Relaxed surfaces of ZnMgSnO4 (I-42d)

Miller indices refer to the conventional cell with roughly a = 8.6 Å, c = 17.2 Å. A slab's termination, or an adsorbate's site, needn't be the most stable one. Unless it was free, the lattice is the bulk crystal's, which may come from another functional.

A (001) slab (16 Mg, 64 O, 16 Sn and 16 Zn atoms), relaxed in r2SCAN:
112
Lattice="8.6208 0 0 0 8.6208 0 0 0 31.5826" pbc="T T F"
Zn 2.278 6.66 7.959
O 3.047 1.14 8.124
O 5.439 7.403 8.134
O 0.893 7.764 8.08
O 1.199 3.204 8.172
Mg 3.236 3.169 8.219
Mg 5.479 5.363 8.238
O 7.493 5.551 8.158
O 5.206 3.405 8.291
O 3.362 5.285 8.267
O 7.698 0.91 8.361
Sn 1.081 1.243 8.423
Sn 7.403 7.52 8.406
Zn 4.331 0.053 9.171
Zn 8.597 4.324 9.201
Sn 5.426 3.135 10.231
O 3.108 7.417 10.325
O 1 1.006 10.42
O 5.463 1.12 10.416
O 3.312 3.32 10.358
O 5.328 5.276 10.365
Sn 3.279 5.38 10.397
O 7.65 7.58 10.407
Mg 7.542 1.008 10.487
O 7.486 3.158 10.495
O 1.19 5.464 10.498
Mg 1.046 7.62 10.578
Zn 2.157 2.148 11.519
Zn 6.473 6.462 11.514
O 5.459 3.157 12.403
Mg 5.368 1.019 12.456
O 7.443 1.152 12.512
O 3.173 5.45 12.476
Mg 3.253 7.6 12.459
O 3.314 1.012 12.619
Sn 7.524 3.171 12.613
Sn 1.088 5.433 12.638
O 1.19 7.451 12.55
O 5.296 7.583 12.612
O 0.992 3.344 12.652
O 7.634 5.269 12.652
Zn 8.611 0.004 13.644
Zn 4.339 4.274 13.634
O 5.273 0.988 14.625
Sn 3.176 1.069 14.642
O 7.58 3.304 14.643
Sn 5.442 7.53 14.637
O 3.347 7.614 14.632
O 1.034 5.295 14.661
O 1.16 1.16 14.761
O 3.177 3.146 14.823
Mg 1.011 3.232 14.796
Mg 7.604 5.366 14.796
O 5.451 5.45 14.821
O 7.458 7.445 14.757
Zn 6.477 2.145 15.787
Zn 2.144 6.456 15.796
Mg 1.017 1.056 16.787
O 3.17 1.14 16.761
O 1.163 3.134 16.825
O 7.461 5.47 16.822
O 5.443 7.457 16.759
Mg 7.61 7.543 16.786
O 7.587 0.985 16.922
Sn 3.178 3.219 16.945
Sn 5.445 5.38 16.94
O 1.041 7.615 16.94
O 5.274 3.303 16.951
O 3.347 5.299 16.958
Zn 0.01 4.314 17.939
Zn 4.282 8.584 17.949
O 0.986 0.959 18.931
Sn 7.533 1.123 18.944
O 7.629 7.655 18.931
O 7.431 3.141 19.032
O 3.324 3.273 18.97
O 5.307 5.323 18.963
Sn 1.096 7.481 18.97
O 5.448 1.14 19.106
Mg 5.368 3.289 19.124
Mg 3.253 5.329 19.127
O 1.178 5.462 19.07
O 3.162 7.468 19.18
Zn 2.147 2.152 20.069
Zn 6.463 6.458 20.064
Mg 7.575 3.31 21.005
O 7.431 1.154 21.085
Mg 1.079 5.319 21.095
O 1.135 7.468 21.088
O 3.293 0.965 21.217
Sn 5.342 1.069 21.185
O 0.971 3.27 21.176
O 7.621 5.316 21.163
O 3.158 5.431 21.166
O 5.309 7.63 21.225
O 5.512 3.106 21.258
Sn 3.195 7.446 21.351
Zn 0.024 0.014 22.381
Zn 4.29 4.363 22.412
Sn 1.217 3.21 23.177
O 0.923 5.22 23.222
Sn 7.54 5.553 23.159
O 5.258 0.974 23.316
Mg 3.142 1.052 23.345
O 3.415 7.715 23.292
O 1.128 1.241 23.424
O 3.182 3.092 23.449
Mg 5.385 7.48 23.363
O 7.422 7.515 23.41
O 7.728 3.453 23.502
O 5.574 5.451 23.459
Zn 6.343 2.349 23.624

A (001) slab (16 Mg, 64 O, 16 Sn and 16 Zn atoms), relaxed in r2SCAN with the first 56 atoms held:
112
Lattice="8.6208 0 0 0 8.6208 0 0 0 30.6188" pbc="T T F"
Zn 2.155 2.146 11.476
Zn 6.466 6.475 11.476
O 5.46 3.176 12.44
O 3.161 5.445 12.44
Mg 5.378 1.018 12.471
O 7.454 1.16 12.508
O 1.167 7.461 12.508
Mg 3.243 7.603 12.471
O 3.314 1.035 12.612
Sn 7.536 3.176 12.632
O 0.997 3.345 12.644
O 7.624 5.275 12.644
Sn 1.085 5.445 12.632
O 5.307 7.586 12.612
Zn 0 0 13.633
Zn 4.31 4.31 13.633
O 5.275 0.997 14.623
Sn 3.176 1.085 14.635
Sn 5.445 7.536 14.635
O 3.345 7.624 14.623
O 7.586 3.314 14.655
O 1.035 5.307 14.655
O 1.16 1.167 14.759
Mg 1.018 3.243 14.796
O 3.176 3.161 14.827
Mg 7.603 5.378 14.796
O 5.445 5.46 14.827
O 7.461 7.454 14.759
Zn 6.475 2.155 15.791
Zn 2.146 6.466 15.791
Mg 1.018 1.068 16.786
O 3.176 1.15 16.755
O 1.16 3.144 16.824
O 7.461 5.477 16.824
O 5.445 7.471 16.755
Mg 7.603 7.553 16.786
O 7.586 0.996 16.928
Sn 3.176 3.226 16.948
Sn 5.445 5.395 16.948
O 1.035 7.624 16.928
O 5.275 3.314 16.96
O 3.345 5.307 16.96
Zn 4.31 0 17.949
Zn 0 4.31 17.949
O 0.997 0.965 18.939
O 7.624 7.656 18.939
Sn 7.536 1.135 18.95
O 3.314 3.276 18.97
O 5.307 5.345 18.97
Sn 1.085 7.486 18.95
O 5.46 1.135 19.143
O 7.454 3.15 19.075
Mg 5.378 3.292 19.112
Mg 3.243 5.328 19.112
O 1.167 5.471 19.075
O 3.161 7.486 19.143
Zn 6.259 1.958 7.759
Zn 2.362 6.662 7.759
O 7.691 0.888 8.068
O 3.191 1.209 8.094
O 1.195 3.217 8.139
O 7.426 5.404 8.139
O 5.429 7.412 8.094
O 0.93 7.732 8.068
Mg 3.182 3.22 8.233
O 5.226 3.365 8.249
O 3.394 5.255 8.249
Mg 5.439 5.401 8.233
Sn 1.182 1.222 8.286
Sn 7.439 7.399 8.286
Zn 4.31 0 9.206
Zn 0 4.31 9.228
O 0.991 1.026 10.297
O 5.503 1.174 10.334
O 3.319 3.343 10.315
O 5.302 5.277 10.315
O 3.118 7.447 10.334
O 7.629 7.594 10.297
Sn 5.386 3.198 10.376
Sn 3.235 5.423 10.376
Mg 7.579 0.993 10.522
O 7.451 3.147 10.464
O 1.17 5.473 10.464
Mg 1.042 7.628 10.522
Zn 2.158 2.148 20.123
Zn 6.463 6.472 20.123
O 7.453 1.135 21.067
O 0.99 3.29 21.142
Mg 7.537 3.285 21.119
Mg 1.083 5.336 21.119
O 7.631 5.33 21.142
O 1.168 7.486 21.067
O 3.308 0.967 21.209
O 5.449 3.147 21.159
O 3.172 5.473 21.159
O 5.312 7.653 21.209
Sn 5.387 1.134 21.3
Sn 3.233 7.487 21.3
Zn 0 0 22.406
Zn 4.31 4.31 22.421
Sn 1.116 3.183 23.16
O 7.7 3.392 23.244
O 0.921 5.229 23.244
Sn 7.505 5.438 23.16
O 5.154 0.851 23.3
O 3.467 7.769 23.3
Mg 3.156 1.134 23.373
O 1.16 1.197 23.386
O 3.094 3.13 23.406
O 5.527 5.491 23.406
O 7.46 7.424 23.386
Mg 5.464 7.487 23.373

A (100) slab (24 Mg, 96 O, 24 Sn and 24 Zn atoms), relaxed in r2SCAN:
168
Lattice="8.6208 0 0 0 17.2626 0 0 0 27.2512" pbc="T T F"
Zn 8.576 8.613 7.893
Zn 8.573 0.125 7.98
O 1.268 1.301 8.039
O 5.335 0.929 8.136
O 7.719 3.31 8.117
O 0.97 5.366 8.142
O 7.338 7.373 8.075
O 3.307 7.72 8.137
O 0.881 13.947 8.129
O 3.259 16.338 8.141
O 5.335 9.575 8.157
Mg 3.322 9.744 8.24
Mg 1.083 11.927 8.242
O 7.695 11.872 8.19
O 3.078 3.063 8.329
Mg 7.563 5.329 8.273
O 5.507 5.59 8.334
Sn 5.279 7.601 8.341
O 1.2 9.819 8.267
O 3.044 11.695 8.311
O 5.616 14.186 8.3
Mg 5.266 16.148 8.302
O 7.419 16.076 8.308
Sn 3.37 1.048 8.396
Sn 1.072 3.402 8.399
Sn 7.535 13.851 8.351
Zn 6.454 2.198 9.173
Zn 2.198 6.478 9.18
Zn 6.432 10.801 9.194
Zn 2.153 15.072 9.152
Sn 3.253 11.968 10.249
O 7.463 5.44 10.337
Mg 5.315 14.105 10.347
O 7.672 0.995 10.356
O 3.119 1.131 10.393
O 1.169 3.182 10.396
Mg 3.251 3.172 10.45
O 5.318 3.27 10.429
Sn 5.434 5.286 10.354
O 5.478 7.448 10.385
O 0.999 7.646 10.372
Sn 1.129 9.679 10.395
O 3.175 9.809 10.372
O 1.15 11.757 10.381
O 3.267 13.99 10.413
O 7.489 14.141 10.404
O 5.446 16.136 10.368
O 3.337 5.312 10.466
Mg 7.572 7.428 10.48
O 7.653 9.59 10.452
O 5.326 11.96 10.463
Sn 7.443 16.231 10.469
O 0.936 16.297 10.454
Mg 1.106 1.196 10.58
Zn 4.302 0.009 11.521
Zn 8.608 4.322 11.508
Zn 4.312 8.623 11.502
Zn 0.016 12.941 11.511
O 3.322 11.964 12.384
O 5.334 13.968 12.442
Mg 7.546 1.171 12.497
Mg 5.383 3.148 12.483
O 3.323 3.296 12.518
Sn 3.175 5.32 12.543
O 5.272 5.302 12.458
Mg 1.027 7.467 12.532
O 7.599 7.611 12.491
O 0.996 9.607 12.458
Mg 3.287 14.112 12.499
O 7.652 16.29 12.516
O 0.986 1.013 12.569
O 7.45 3.183 12.647
O 1.162 5.454 12.637
O 3.163 7.438 12.624
Sn 7.528 9.634 12.588
O 5.465 9.827 12.596
O 7.467 11.737 12.587
Sn 5.393 11.946 12.57
O 1.143 14.15 12.621
Sn 1.143 16.251 12.551
O 5.487 1.122 12.659
O 3.148 16.138 12.659
Zn 2.193 2.148 13.641
Zn 6.45 6.473 13.626
Zn 2.193 10.799 13.61
Zn 6.409 15.105 13.626
O 3.163 5.509 14.627
O 1.162 7.493 14.614
O 7.45 9.764 14.604
O 5.487 11.825 14.593
O 3.148 14.072 14.593
O 1.143 16.059 14.63
Sn 5.393 1.001 14.682
O 7.467 1.21 14.664
O 5.465 3.12 14.656
Sn 7.528 3.313 14.663
Mg 1.027 5.48 14.719
Sn 3.175 7.627 14.708
O 3.323 9.651 14.733
O 0.986 11.934 14.683
O 7.652 13.919 14.736
Sn 1.143 13.958 14.7
O 0.996 3.34 14.793
O 7.599 5.336 14.76
O 5.272 7.645 14.794
Mg 5.383 9.799 14.768
Mg 7.546 11.776 14.754
Mg 3.287 16.097 14.752
O 5.334 16.242 14.809
O 3.322 0.983 14.867
Zn 0.016 0.006 15.74
Zn 4.312 4.324 15.75
Zn 8.608 8.625 15.743
Zn 4.302 12.938 15.73
Mg 1.106 11.751 16.671
O 5.326 0.987 16.788
O 7.653 3.357 16.799
Mg 7.572 5.519 16.771
O 3.337 7.635 16.785
O 5.318 9.677 16.822
Mg 3.251 9.775 16.802
O 0.936 13.913 16.797
Sn 7.443 13.979 16.782
O 7.489 16.068 16.847
O 3.267 16.22 16.838
O 1.15 1.19 16.871
O 3.175 3.138 16.879
Sn 1.129 3.268 16.857
O 0.999 5.301 16.879
O 5.478 5.499 16.866
O 7.463 7.507 16.914
Sn 5.434 7.661 16.897
O 1.169 9.765 16.855
O 3.119 11.816 16.858
O 7.672 11.952 16.895
O 5.446 14.073 16.883
Mg 5.315 16.105 16.904
Sn 3.253 0.979 17.002
Zn 6.432 2.146 18.058
Zn 2.198 6.469 18.071
Zn 6.454 10.749 18.078
Zn 2.153 15.138 18.099
O 3.044 1.252 18.941
Sn 5.279 5.346 18.91
O 5.507 7.357 18.917
Sn 1.072 9.545 18.852
O 3.078 9.884 18.922
Sn 3.37 11.899 18.856
Mg 5.266 14.062 18.95
O 7.419 14.133 18.944
Sn 7.535 16.359 18.9
Mg 1.083 1.02 19.009
O 1.2 3.128 18.984
Mg 3.322 3.203 19.011
Mg 7.563 7.618 18.978
O 5.616 16.023 18.951
O 7.695 1.075 19.061
O 5.335 3.372 19.094
O 3.307 5.227 19.114
O 0.97 7.581 19.109
O 7.719 9.637 19.135
O 5.335 12.018 19.115
O 3.259 13.872 19.11
O 0.881 16.263 19.123
O 7.338 5.574 19.176
O 1.268 11.646 19.212
Zn 8.573 12.822 19.272
Zn 8.576 4.334 19.358

A (110) slab (16 Mg, 64 O, 16 Sn and 16 Zn atoms), relaxed in r2SCAN:
112
Lattice="10.5669 0 0 -3.5337 9.9585 0 0 0 26.7544" pbc="T T F"
O -0.486 3.876 7.369
O 0.699 6.972 7.407
O 1.21 0.449 7.495
O 3.081 2.835 7.685
Mg -1.276 8.731 7.664
Sn 1.127 2.571 7.797
Sn -0.133 5.542 8.6
O 7.135 4.188 8.737
O -1.714 6.999 8.656
Zn 3.75 1.351 8.839
O 5.621 1.7 8.842
Zn 3.311 4.682 8.834
O 3.378 6.788 8.821
O 5.111 9.307 8.808
Mg 8.846 3.16 8.932
Sn 1.657 7.922 8.875
O 0.143 9.305 8.852
Zn 10.437 0.055 8.982
Mg 7.146 0.567 9.144
O 1.453 4.337 9.067
O -0.124 1.993 9.234
Zn 7.322 5.978 9.212
Sn 4.488 7.924 10.135
Sn 6.21 3.106 10.166
O -0.979 4.526 10.19
O 0.69 6.828 10.242
O 2.694 9.107 10.184
O 7.919 1.933 10.265
O 4.45 4.241 10.37
O 6.125 6.814 10.431
Mg -0.961 8.011 10.393
O 2.56 1.914 10.49
O -2.594 9.24 10.472
Mg 0.603 3.296 10.625
Zn 5.228 0.007 11.844
Sn 1.663 0.618 11.82
O 5.247 1.984 11.751
O 6.885 4.258 11.752
O 3.648 6.852 11.77
O 5.221 9.122 11.781
Zn 8.824 1.213 11.851
Sn 3.484 3.143 11.886
Zn 8.723 4.973 11.926
Mg 5.347 5.547 11.897
Zn 1.707 6.18 11.876
O -1.803 6.96 11.927
Mg 7.031 8.009 11.859
O -0.183 9.284 11.906
O 0.092 1.883 12.019
O 1.758 4.225 11.979
O 4.445 4.284 13.25
O 2.577 1.849 13.26
Mg 6.165 3.111 13.271
O 6.074 6.886 13.281
Sn 4.38 8.009 13.337
O -2.587 9.277 13.32
Sn -0.903 8.009 13.417
O 2.696 9.277 13.434
O 7.861 1.849 13.495
Mg 0.882 3.111 13.483
O -0.838 4.284 13.505
O 0.791 6.886 13.474
O 5.375 1.883 14.736
O 7.041 4.225 14.775
Zn 3.44 4.973 14.828
O 3.48 6.96 14.827
O 5.101 9.284 14.848
Zn 10.512 0.007 14.91
Sn 6.946 0.618 14.934
Zn 3.541 1.213 14.903
Sn 8.767 3.143 14.868
Mg 0.064 5.547 14.858
Zn 6.99 6.18 14.878
Mg 1.748 8.009 14.895
O -0.036 1.984 15.004
O 1.602 4.258 15.002
O -1.635 6.852 14.984
O -0.063 9.122 14.973
Mg 5.887 3.296 16.129
O 7.843 1.914 16.264
O 0.841 6.814 16.324
O 2.689 9.24 16.283
O -0.834 4.241 16.385
Mg 4.323 8.011 16.362
O 2.635 1.933 16.489
O 5.973 6.828 16.512
Sn 0.926 3.106 16.588
O 4.305 4.526 16.564
Sn -0.796 7.924 16.62
O -2.59 9.107 16.57
O 5.16 1.993 17.52
Zn 2.039 5.978 17.542
Mg 1.863 0.567 17.611
O 6.737 4.337 17.687
Zn 5.154 0.055 17.772
Mg 3.562 3.16 17.822
Zn 9.034 1.351 17.916
O 0.337 1.7 17.912
Zn 8.594 4.682 17.92
O -1.906 6.788 17.934
Sn 6.941 7.922 17.879
O -0.173 9.307 17.946
O 5.427 9.305 17.902
O 1.852 4.188 18.017
O 3.57 6.999 18.099
Sn 5.15 5.542 18.154
Sn 6.41 2.571 18.957
O 8.365 2.835 19.07
Mg 4.008 8.731 19.091
O 6.493 0.449 19.259
O 5.982 6.972 19.347
O 4.798 3.876 19.385

A (211) slab (24 Mg, 96 O, 24 Sn and 24 Zn atoms), relaxed in r2SCAN with the first 66 atoms held:
168
Lattice="10.5669 0 0 0.0172 16.1337 0 0 0 26.5856" pbc="T T F"
O 9.604 4.526 11.138
O 9.786 12.711 11.136
Zn 5.283 1.152 11.259
O 3.564 9.68 11.442
O 3.415 1.797 11.517
O 8.967 9.747 11.45
Sn 0.978 13.826 11.542
Mg 6.089 13.791 11.532
O 8.803 1.815 11.559
Zn 7.051 10.374 11.737
Sn 10.532 2.818 11.9
O 2.748 7.002 11.901
O 2.594 15.004 11.879
Mg 0.108 10.941 12
O 8.032 6.933 12.07
O 7.88 14.864 12.065
Zn 3.534 11.524 12.199
O 1.723 3.898 12.391
O 7.146 4.008 12.395
Sn 4.454 8.152 12.42
O 7.053 12.207 12.449
Sn 9.737 8.117 12.504
O 1.665 12.165 12.466
Zn 5.292 4.602 12.674
O 0.969 1.256 12.849
O 0.858 9.201 12.803
Sn 8.721 5.165 12.935
Sn 8.782 13.163 12.907
O 6.2 1.135 13.029
O 6.142 9.134 12.965
Zn 1.767 5.762 13.14
Sn 2.728 2.336 13.339
Mg 7.839 2.305 13.322
O 10.541 14.278 13.312
O 10.427 6.35 13.368
O 5.284 6.498 13.416
O 5.396 14.359 13.386
Zn 3.542 14.979 13.602
O 9.63 3.444 13.692
O 9.739 11.591 13.742
Sn 6.971 15.564 13.81
O 4.344 3.414 13.923
Mg 7.092 7.559 13.911
O 4.456 11.499 13.966
Zn 0 0 14.081
Mg 6.129 12.624 14.241
O 8.66 0.58 14.329
O 8.847 8.525 14.273
O 3.684 8.579 14.314
Mg 0.846 12.587 14.332
O 3.517 0.719 14.398
Zn 1.767 9.227 14.547
O 7.854 13.85 14.647
O 7.967 5.836 14.685
Mg 5.326 1.824 14.787
Mg 5.391 9.816 14.757
O 2.736 5.797 14.899
O 2.571 13.747 14.9
Zn 8.817 10.372 15.021
O 1.917 2.834 15.213
O 7.08 2.767 15.205
Sn 4.495 6.912 15.305
Mg 9.606 6.878 15.295
O 1.77 11.035 15.321
O 6.949 11.017 15.279
Zn 10.567 3.46 15.5
O 0.85 3.537 7.201
O 6.563 3.618 7.403
Mg 9.118 15.558 7.538
O 0.144 0.417 7.655
O 5.522 0.509 7.712
Mg 2.397 4.439 7.868
Sn 8.242 4.563 8.008
O 9.78 5.685 8.046
O 9.928 13.919 8.06
O 4.152 5.519 8.233
Mg 7.016 1.761 8.308
Zn 3.816 1.103 8.353
Zn 0.142 2.293 8.399
O 4.656 13.745 8.351
O 9.043 10.878 8.466
O 3.738 10.93 8.642
O 8.756 2.765 8.736
O 3.562 2.937 8.66
Sn 0.935 15.008 8.678
Sn 6.128 15.041 8.766
O 7.887 16.09 8.885
O 8.164 7.952 9.005
Sn 5.279 4.065 9.053
Zn 8.992 12.58 9.247
O 2.656 15.952 9.169
O 2.804 8.105 9.303
Zn 2.031 11.357 9.271
Sn 5.298 12.012 9.268
Sn 9.496 9.312 9.522
O 7.029 13.293 9.472
O 7.071 5.081 9.599
Mg 4.397 9.262 9.608
O 1.804 13.377 9.639
O 1.827 5.14 9.661
Zn 0.017 5.856 9.852
O 6.152 2.414 9.973
Sn 3.442 6.385 9.977
O 6.109 10.364 9.969
O 0.763 10.272 10.117
O 0.963 2.249 10.232
Mg 3.591 14.388 10.152
Zn 7.104 7.033 10.282
Mg 2.632 3.447 10.517
O 5.324 15.448 10.547
O 0.172 15.493 10.539
Mg 7.841 3.352 10.624
O 5.198 7.502 10.554
O 10.538 7.69 10.585
Zn 8.814 0 10.826
O 4.352 4.647 10.85
Mg 1.784 8.696 10.947
Mg 1.862 0.593 11.009
O 4.472 12.764 10.964
O 6.101 8.073 15.631
O 6.216 0.071 15.68
Mg 3.576 4.059 15.733
O 0.807 7.962 15.749
Sn 3.523 11.982 15.717
Zn 7.03 4.641 15.924
O 1.051 16.113 15.863
O 5.15 5.227 16.23
O 10.556 5.289 16.193
O 5.247 13.021 16.182
Sn 7.91 1.184 16.298
O 0.099 13.308 16.313
Sn 2.722 1.212 16.351
O 4.372 2.334 16.57
Zn 8.769 13.953 16.568
Sn 1.801 14.349 16.628
Zn 5.161 14.86 16.559
O 9.593 2.321 16.706
Sn 1.693 6.304 16.665
O 4.497 10.454 16.653
O 9.733 10.411 16.759
O 3.457 7.378 17.081
Mg 0.811 11.487 17.092
O 3.416 15.544 17.095
O 8.987 15.814 17.124
O 8.871 7.531 17.245
Sn 6.551 11.49 17.184
Mg 10.549 0.775 17.361
O 2.505 12.671 17.43
O 2.663 4.728 17.539
Zn 6.959 8.191 17.453
Sn 10.502 8.731 17.491
Zn 3.215 9.293 17.492
O 7.573 13.045 17.72
O 7.876 4.839 17.767
O 1.62 1.675 17.966
Zn 5.548 2.778 18.029
Mg 9.705 5.754 18.031
O 7.224 1.931 18.063
Mg 4.369 5.752 18.071
O 1.51 9.856 18.064
Mg 8.758 3.163 18.295
O 0.71 7.009 18.307
O 6.844 9.919 18.261
Zn 1.349 3.55 18.381
O 5.902 6.964 18.617
O 10.267 4.101 19.002
O 5.234 4.28 19.122
Sn 6.851 5.448 19.445
